Relaxed point defects in Ag2CuPTe4 (I-4)

Each is one defect in a periodic cell, named by the atoms that it adds and removes. Nearby atoms may have rearranged, and its site needn't be the most stable one. Unless it was free, the lattice is the bulk crystal's, which may come from another functional.

One interstitial Cu atom (Ag12Cu7P6Te24, charge +1), relaxed in r2SCAN+rVV10:
49
Lattice="-9.4095 3.1365 -5.7329 -3.1365 9.4095 5.7329 3.1365 9.4095 -5.7329" pbc="T T T"
Ag -6.174 9.537 -8.803
Te -7.864 7.641 -7.298
Te -4.664 11.224 -7.153
Te -7.885 13.961 -7.115
Cu -6.308 6.296 -5.823
Ag -9.341 9.35 -5.759
Cu -6.303 12.562 -5.758
Ag -3.13 9.448 -5.735
Cu -0.049 12.524 -5.733
Ag -9.418 15.638 -5.601
Te -4.933 7.89 -4.396
Te 1.309 7.944 -4.383
Te -7.61 10.913 -4.359
Te -7.539 17.191 -4.355
Te -7.613 4.699 -4.331
Te -1.405 10.966 -4.279
Te -4.887 14.13 -4.348
P -6.242 3.154 -2.893
Ag -9.415 6.311 -2.867
P -6.258 9.39 -2.895
Ag -9.348 12.545 -2.893
P -6.228 15.636 -2.864
Ag -3.202 6.373 -2.826
P -0.029 9.446 -2.844
Ag -3.183 12.553 -2.807
Ag -3.154 18.799 -2.806
Te -4.718 4.52 -1.396
Te -7.776 8.034 -1.414
Te -1.496 8.02 -1.375
Te -4.748 10.748 -1.384
Te -10.956 10.788 -1.41
Te -7.802 14.317 -1.415
Te -1.518 14.295 -1.366
Te -4.749 17.033 -1.352
Te -1.573 1.695 -1.3
Ag -6.234 6.29 0.025
Cu -9.365 9.43 -0.041
Cu -3.166 9.35 -0.042
Ag -12.452 12.529 0.012
Ag -6.273 12.537 -0.023
Cu -3.183 15.644 0.019
Te -1.775 4.73 1.357
Te -1.839 10.945 1.414
Te -8.024 11.008 1.412
Cu -1.736 14.126 1.424
Te -4.479 7.798 1.461
Te -4.55 14.045 1.469
P -3.07 6.273 2.86
P -3.217 12.451 2.895

One interstitial Cu atom (Ag12Cu7P6Te24, charge -1), relaxed in r2SCAN+rVV10:
49
Lattice="-9.4095 3.1365 -5.7329 -3.1365 9.4095 5.7329 3.1365 9.4095 -5.7329" pbc="T T T"
Ag -5.885 10.012 -9.035
Te -7.76 7.504 -7.523
Te -4.583 11.379 -7.103
Te -7.865 14.168 -7.149
Ag -9.012 9.404 -6.139
Cu -6.32 6.204 -5.846
Cu -6.276 12.763 -5.785
Cu -6.383 18.695 -5.798
Ag -3.055 9.568 -5.644
Ag -9.354 21.532 -5.612
Te -5.002 7.955 -4.478
Te -7.564 10.993 -4.473
Te -7.667 4.568 -4.446
Te 1.088 7.763 -4.342
Te -7.715 17.129 -4.314
Te -1.425 11.246 -4.184
Te -4.866 14.219 -4.237
Te -1.77 4.452 -3.832
Ag -9.399 6.378 -3.094
P -6.17 3.18 -2.929
P -6.291 9.448 -2.933
P -0.018 9.645 -2.867
Ag -9.273 12.505 -2.905
P -6.245 15.699 -2.776
Ag -3.17 18.634 -2.774
Ag -3.384 6.675 -2.676
Ag -3.145 12.79 -2.532
Te -10.941 10.681 -1.604
Te -7.808 8.025 -1.48
Te -4.673 4.53 -1.385
Te -1.39 8.094 -1.395
Te -4.714 10.766 -1.431
Te -7.75 14.245 -1.372
Te -1.515 1.475 -1.24
Te -4.764 16.987 -1.163
Te -1.628 14.533 -1.033
Cu -3.05 3.099 -0.057
Cu -3.214 9.248 -0.134
Ag -6.254 6.281 -0.031
Ag -6.3 12.379 0.066
Ag -0.208 12.433 0.123
Cu -3.601 15.336 0.421
Te -1.516 4.864 0.961
Te -4.463 7.717 1.427
Te -8.112 10.839 1.431
Te -1.908 10.759 1.445
Cu -1.305 14.466 1.472
P -2.998 6.059 2.653
P -3.274 12.267 2.926

One interstitial Cu atom (Ag12Cu7P6Te24, atomic moments summing to 0.7 μB), relaxed in r2SCAN+rVV10:
49
Lattice="-9.4095 3.1365 -5.7329 -3.1365 9.4095 5.7329 3.1365 9.4095 -5.7329" pbc="T T T"
Ag -5.813 10.041 -9.124
Te -7.8 7.581 -7.535
Te -4.587 11.382 -7.113
Te -7.882 14.067 -7.117
Ag -9.139 9.296 -5.963
Cu -6.336 6.286 -5.891
Cu -6.344 18.732 -5.757
Ag -3.112 9.543 -5.671
Cu 0.064 12.455 -5.747
Cu -6.302 12.686 -5.738
Ag -9.267 21.674 -5.58
Te -4.971 7.917 -4.453
Te -7.623 4.679 -4.388
Te 1.161 7.865 -4.373
Te -7.586 10.925 -4.436
Te -4.872 14.189 -4.273
Te -7.688 17.135 -4.336
Te -1.412 11.106 -4.194
Ag -9.415 6.358 -2.968
Ag -9.3 12.539 -2.956
P -6.164 3.216 -2.908
P -6.288 9.392 -2.916
Ag -3.291 6.528 -2.77
P -0.048 9.542 -2.801
P -6.238 15.68 -2.809
Ag -3.2 18.767 -2.76
Ag -3.199 12.641 -2.661
Te -10.915 10.738 -1.527
Te -4.617 4.506 -1.379
Te -7.792 8.012 -1.415
Te -4.745 10.71 -1.407
Te -7.79 14.284 -1.413
Te -1.482 1.543 -1.252
Te -1.446 8.017 -1.347
Te -1.61 14.365 -1.155
Te -4.776 17.029 -1.237
Cu -3.243 9.219 -0.076
Ag -6.215 6.236 -0.041
Ag -6.335 12.418 -0.027
Ag -0.162 12.41 0.164
Cu -3.449 15.477 0.253
Te -1.657 4.792 1.167
Te -1.938 10.797 1.422
Te -8.092 10.914 1.421
Cu -1.317 14.538 1.427
Te -4.547 7.746 1.493
Te -4.784 13.907 1.646
P -3.061 6.193 2.799
P -3.271 12.34 2.896
